Relaxed point defects in MgCdZn2Se4 (I-42m)

Each is one defect in a periodic cell, named by the atoms that it adds and removes. Nearby atoms may have rearranged, and its site needn't be the most stable one. Unless it was free, the lattice is the bulk crystal's, which may come from another functional.

One interstitial Ni atom (Cd8Mg8NiSe32Zn16), relaxed in r2SCAN+rVV10 with the lattice free:
65
Lattice="-11.6108 -0.0416 0.0019 -0.0416 -11.6108 0.0019 -11.6544 -11.6543 11.7933" pbc="T T T"
Mg -5.853 -11.629 0.022
Cd -8.727 -8.731 0.015
Cd -2.917 -8.724 0.039
Mg -11.625 -5.857 0.022
Cd -8.72 -2.921 0.039
Cd -2.929 -2.933 0.002
Se -10.3 -10.304 1.411
Se -13.11 -13.114 1.62
Se -7.264 -13.046 1.613
Se -4.434 -10.207 1.595
Se -13.042 -7.268 1.613
Se -7.224 -7.228 1.566
Se -10.203 -4.437 1.595
Se -4.406 -4.41 1.593
Zn -5.851 -14.537 2.967
Zn -8.809 -11.708 2.955
Zn -2.981 -11.635 2.969
Zn -11.704 -8.813 2.955
Zn -5.809 -8.685 2.957
Zn -14.533 -5.855 2.967
Zn -8.681 -5.813 2.957
Zn -11.632 -2.985 2.969
Ni -9.409 -9.413 3.301
Se -10.193 -13.193 4.334
Se -4.386 -13.117 4.338
Se -13.189 -10.197 4.334
Se -7.322 -10.056 4.33
Se -10.053 -7.326 4.33
Se -4.331 -7.288 4.331
Se -13.114 -4.39 4.338
Se -7.284 -4.335 4.331
Cd -17.474 -17.478 5.93
Mg -14.56 -14.564 5.919
Mg -8.773 -14.58 5.921
Cd -5.901 -11.661 5.918
Cd -11.623 -11.627 5.88
Mg -14.576 -8.777 5.921
Cd -11.657 -5.905 5.918
Mg -8.714 -8.718 6
Se -13.179 -18.987 7.5
Se -18.941 -18.945 7.543
Se -15.979 -15.982 7.499
Se -10.197 -16.007 7.476
Se -18.984 -13.183 7.5
Se -13.13 -13.133 7.47
Se -16.003 -10.201 7.476
Se -10.164 -10.167 7.51
Zn -11.672 -14.577 8.83
Zn -14.573 -11.676 8.83
Zn -17.475 -20.39 8.883
Zn -11.684 -20.377 8.883
Zn -20.386 -17.479 8.883
Zn -14.572 -17.475 8.862
Zn -17.471 -14.576 8.862
Zn -20.374 -11.688 8.883
Se -16.046 -18.899 10.228
Se -10.266 -18.869 10.219
Se -13.08 -16.058 10.217
Se -18.895 -16.049 10.228
Se -16.054 -13.083 10.217
Se -10.252 -13.101 10.202
Se -18.866 -10.269 10.219
Se -13.097 -10.256 10.202
Mg -11.762 -11.766 11.742
Mg -17.464 -17.467 11.784

One interstitial Co atom (Cd8CoMg8Se32Zn16, net moment 1.5 μB), relaxed in r2SCAN+rVV10 with the lattice free:
65
Lattice="-11.6322 0.0302 0.0004 0.0303 -11.6196 0.0054 -11.6023 -11.5948 11.8228" pbc="T T T"
Se -10.281 -10.109 1.539
Se -7.151 -13.051 1.562
Se -13.041 -12.939 1.558
Se -4.384 -10.167 1.571
Se -13.068 -7.163 1.569
Se -7.222 -7.218 1.577
Se -10.194 -4.38 1.58
Se -4.375 -4.381 1.57
Co -10.982 -12.097 2.734
Zn -8.583 -11.632 2.926
Zn -2.929 -11.585 2.943
Zn -5.791 -8.687 2.943
Zn -11.654 -8.615 2.939
Zn -8.712 -5.803 2.943
Zn -2.91 -5.796 2.946
Zn -11.612 -2.922 2.95
Zn -5.779 -2.902 2.945
Se -4.292 -13.093 4.321
Se -13.074 -10.121 4.305
Se -7.282 -10.104 4.304
Se -10.134 -7.265 4.318
Se -4.293 -7.303 4.318
Se -13.125 -4.278 4.306
Se -7.256 -4.342 4.298
Se -10.061 -13.182 4.527
Mg -14.509 -14.485 5.905
Cd -5.802 -11.608 5.887
Mg -14.506 -8.696 5.896
Mg -8.714 -8.695 5.891
Cd -17.413 -5.797 5.909
Cd -11.623 -5.762 5.886
Mg -8.567 -14.636 5.997
Cd -11.617 -11.585 5.965
Se -18.894 -18.883 7.493
Se -13.069 -18.882 7.476
Se -10.098 -15.956 7.522
Se -15.915 -15.906 7.495
Se -18.874 -13.067 7.512
Se -13.104 -13.09 7.509
Se -15.941 -10.098 7.472
Se -10.107 -10.095 7.504
Zn -14.496 -17.407 8.844
Zn -11.584 -14.498 8.846
Zn -14.532 -11.587 8.84
Zn -8.696 -11.613 8.842
Zn -17.419 -8.674 8.838
Zn -11.611 -8.669 8.842
Zn -20.305 -17.407 8.883
Zn -17.395 -14.495 8.88
Se -15.992 -18.802 10.22
Se -10.157 -18.85 10.25
Se -18.832 -15.967 10.24
Se -12.976 -16.012 10.208
Se -15.969 -13.014 10.24
Se -10.18 -13.014 10.217
Se -18.811 -10.194 10.205
Se -13.059 -10.144 10.179
Mg -11.634 -11.561 11.722
Cd -20.237 -20.307 11.766
Cd -14.496 -20.291 11.796
Mg -23.207 -17.388 11.816
Mg -17.409 -17.389 11.811
Cd -14.481 -14.555 11.767
Cd -20.335 -14.468 11.813
Mg -17.39 -11.59 11.803

One interstitial O atom (Cd8Mg8OSe32Zn16), relaxed in r2SCAN+rVV10 with the lattice free:
65
Lattice="-11.5532 0.0181 -0.0247 0.0181 -11.687 0.0077 -11.5101 -11.6767 11.7547" pbc="T T T"
Mg -5.79 -11.684 0.025
Cd -8.685 -8.812 -0.006
Mg -11.556 -5.875 -0.006
Mg -5.84 -5.864 -0.004
Mg -0.197 -11.62 0.168
Se -12.64 -2.065 1.287
O -1.628 -12.027 1.513
Se -7.189 -13.131 1.589
Se -10.14 -10.274 1.614
Se -4.445 -10.171 1.563
Se -12.957 -7.288 1.582
Se -7.22 -7.296 1.577
Se -10.113 -4.478 1.581
Se -4.417 -4.505 1.617
Zn -5.748 -14.599 2.939
Zn -8.65 -11.698 2.95
Zn -2.885 -11.484 2.895
Zn -14.434 -5.876 2.945
Zn -11.516 -8.75 2.966
Zn -5.823 -8.74 2.972
Zn -8.627 -5.861 2.959
Zn -11.407 -14.78 3.148
Se -4.163 -13.17 4.196
Se -7.241 -10.222 4.33
Se -13.004 -10.14 4.342
Se -4.317 -7.352 4.338
Se -10.039 -7.33 4.332
Se -7.242 -4.33 4.311
Se -10.052 -13.179 4.359
Se -13.034 -4.432 4.38
Cd -17.243 -11.72 5.801
Cd -17.312 -17.496 5.888
Mg -14.415 -14.582 5.862
Mg -8.621 -14.608 5.922
Cd -11.562 -11.672 5.914
Mg -14.455 -8.754 5.89
Mg -8.637 -8.775 5.897
Cd -11.489 -17.563 5.966
Se -18.748 -13.154 7.436
Se -13.002 -19.065 7.474
Se -18.779 -19.006 7.462
Se -15.824 -16 7.455
Se -10.031 -16.016 7.508
Se -13.02 -13.19 7.479
Se -15.846 -10.209 7.45
Se -10.045 -10.195 7.465
Zn -20.175 -17.505 8.831
Zn -14.416 -17.545 8.771
Zn -17.313 -14.588 8.825
Zn -14.416 -11.673 8.822
Zn -8.647 -11.705 8.829
Zn -17.321 -8.764 8.801
Zn -11.521 -8.778 8.828
Zn -11.502 -14.562 8.87
Se -12.895 -16.182 10.126
Se -10.093 -18.978 10.198
Se -15.915 -18.923 10.156
Se -18.733 -16.054 10.203
Se -15.891 -13.103 10.205
Se -10.178 -13.003 10.229
Se -18.71 -10.267 10.163
Se -12.965 -10.229 10.17
Cd -14.555 -14.823 11.626
Cd -14.429 -20.41 11.736
Cd -20.274 -14.535 11.735

One interstitial C atom (CCd8Mg8Se32Zn16, net moment 2 μB), relaxed in r2SCAN+rVV10 with the lattice free:
65
Lattice="-11.5917 0.0564 0.0106 0.0566 -11.699 0.0131 -11.546 -11.6556 11.7889" pbc="T T T"
Mg -5.686 -0.058 0.046
Mg -11.588 0.023 0.019
Se -4.735 -9.504 1.233
C -4.016 -11.17 1.536
Se -7.133 -13.101 1.627
Se -10.119 -10.238 1.594
Se -12.94 -7.195 1.617
Se -7.296 -7.129 1.571
Se -10.14 -4.37 1.568
Se -4.364 -4.407 1.585
Se -12.871 -1.524 1.573
Zn -2.813 -11.951 2.861
Zn -8.646 -11.675 2.946
Zn -2.882 -5.827 2.94
Zn -11.574 -8.78 2.953
Zn -8.751 -5.778 2.977
Zn -11.512 -2.943 2.985
Zn -5.797 -2.932 2.968
Zn -5.994 -8.498 3.114
Se -13.111 -10.218 4.233
Se -10.032 -13.155 4.346
Se -7.235 -10.184 4.339
Se -10.099 -7.344 4.32
Se -13.03 -4.333 4.336
Se -7.291 -4.342 4.334
Se -4.244 -13.274 4.37
Se -4.287 -7.289 4.359
Cd -11.587 -11.642 5.845
Mg -14.383 -14.598 5.92
Mg -8.632 -14.596 5.916
Cd -17.299 -11.649 5.89
Mg -14.459 -8.766 5.857
Mg -8.683 -8.765 5.902
Cd -11.566 -5.849 5.911
Cd -17.343 -17.461 5.955
Se -18.809 -18.994 7.51
Se -15.836 -15.965 7.478
Se -10.036 -16.035 7.49
Se -18.81 -13.112 7.481
Se -12.996 -13.149 7.488
Se -10.088 -10.194 7.466
Se -15.854 -10.147 7.489
Se -13.06 -7.347 7.465
Zn -14.405 -17.471 8.772
Zn -8.632 -17.541 8.85
Zn -17.338 -14.556 8.831
Zn -11.517 -14.593 8.842
Zn -14.448 -11.669 8.827
Zn -8.644 -11.675 8.824
Zn -11.555 -8.762 8.824
Zn -17.376 -8.744 8.844
Se -15.936 -18.824 10.115
Se -10.092 -18.982 10.217
Se -12.918 -16.112 10.185
Se -18.75 -16.034 10.204
Se -15.892 -13.115 10.187
Se -10.12 -13.089 10.198
Se -18.728 -10.272 10.224
Se -12.963 -10.254 10.212
Cd -14.245 -20.182 11.571
Cd -20.16 -20.441 11.775
Mg -23.079 -17.456 11.787
Mg -17.328 -17.451 11.779
Cd -14.402 -14.605 11.766
Cd -20.21 -14.511 11.785
